Relaxed structures: R-3m KDyS2(0001) on Pn-3m SiC2N4(100)

10 cells of KDyS2(0001) on 3 of SiC2N4(100), with [1-100] along [010]; the film is strained by −0.9% and −4.6% in the plane and +2.0% along its normal. The learned potential PET-MAD placed the film on the substrate, for up to three pairs of terminations. DFT then relaxed up to 6 Å on each side of the interface, with the rest of the substrate held and the rest of the film rigid, and the same atoms of each slab alone.

The strained slab of R-3m KDyS2(0001) alone (30 Dy, 30 K and 60 S atoms), relaxed in r2SCAN+rVV10:
120
Lattice="6.6394 0 0 0 19.9182 0 0 0 35.84" pbc="T T F"
K 3.237 14.049 7.088
K 5.474 2.087 7.165
K 5.476 6.099 7.165
K 5.487 10.16 7.175
K 5.482 17.946 7.175
S 4.387 0.089 9.001
S 1.091 2.099 9.015
S 4.387 4.093 9.005
S 1.092 6.088 9.015
S 4.388 8.098 9.001
S 1.096 10.079 9.015
S 4.368 12.101 9.037
S 1.072 14.052 9.043
S 4.367 16.003 9.035
S 1.096 18.026 9.013
Dy 0.012 0.105 10.536
Dy 3.299 2.096 10.538
Dy 0.015 4.093 10.538
Dy 3.299 6.09 10.538
Dy 0.013 8.081 10.537
Dy 3.297 10.075 10.549
Dy 0.002 12.067 10.527
Dy 0.001 16.037 10.525
Dy 3.296 18.029 10.548
Dy 3.289 14.052 10.652
S 2.236 0.109 12.072
S 5.545 2.099 12.062
S 2.242 4.094 12.068
S 5.545 6.088 12.063
S 2.236 8.078 12.072
S 5.544 10.072 12.064
S 2.216 12.045 12.102
S 5.558 14.053 12.09
S 2.215 16.061 12.101
S 5.543 18.033 12.063
K 4.473 0.111 14.25
K 1.153 2.103 14.25
K 4.473 4.094 14.25
K 1.153 6.086 14.25
K 4.473 8.078 14.25
K 1.153 10.07 14.25
K 4.473 12.062 14.25
K 1.153 14.053 14.25
K 4.473 16.045 14.25
K 1.153 18.037 14.25
S 0.033 0.111 16.434
S 3.353 2.103 16.434
S 0.033 4.095 16.434
S 3.353 6.087 16.434
S 0.033 8.079 16.434
S 3.353 10.07 16.434
S 0.033 12.062 16.434
S 3.353 14.054 16.434
S 0.033 16.046 16.434
S 3.353 18.038 16.434
Dy 2.259 0.111 17.961
Dy 5.579 2.103 17.961
Dy 2.259 4.095 17.961
Dy 5.579 6.086 17.961
Dy 2.259 8.078 17.961
Dy 5.579 10.07 17.961
Dy 2.259 12.062 17.961
Dy 5.579 14.054 17.961
Dy 2.259 16.045 17.961
Dy 5.579 18.037 17.961
S 4.486 0.111 19.489
S 1.166 2.103 19.489
S 4.486 4.094 19.489
S 1.166 6.086 19.489
S 4.486 8.078 19.489
S 1.166 10.07 19.489
S 4.486 12.062 19.489
S 1.166 14.053 19.489
S 4.486 16.045 19.489
S 1.166 18.037 19.489
K 0.047 0.111 21.671
K 3.367 2.103 21.671
K 0.047 4.094 21.671
K 3.367 6.086 21.671
K 0.047 8.078 21.671
K 3.367 10.07 21.671
K 0.047 12.062 21.671
K 3.367 14.053 21.671
K 0.047 16.045 21.671
K 3.367 18.037 21.671
S 2.275 0.111 23.821
S 5.614 2.103 23.828
S 2.275 4.095 23.821
S 5.614 6.087 23.828
S 2.275 8.078 23.821
S 5.614 10.07 23.828
S 2.275 12.062 23.821
S 5.614 14.054 23.828
S 2.275 16.046 23.821
S 5.614 18.038 23.828
Dy 4.503 0.108 25.357
Dy 1.214 2.098 25.367
Dy 4.503 4.091 25.357
Dy 1.214 6.081 25.367
Dy 4.503 8.075 25.357
Dy 1.214 10.065 25.367
Dy 4.503 12.059 25.357
Dy 1.214 14.049 25.367
Dy 4.503 16.042 25.357
Dy 1.214 18.032 25.367
S 0.122 0.109 26.899
S 3.422 2.103 26.883
S 0.122 4.093 26.899
S 3.422 6.087 26.883
S 0.122 8.077 26.899
S 3.422 10.07 26.883
S 0.122 12.06 26.899
S 3.422 14.054 26.883
S 0.122 16.044 26.899
S 3.422 18.038 26.883
K 5.665 2.099 28.78
K 5.665 6.083 28.78
K 5.665 10.066 28.78
K 5.665 14.05 28.78
K 5.665 18.034 28.78
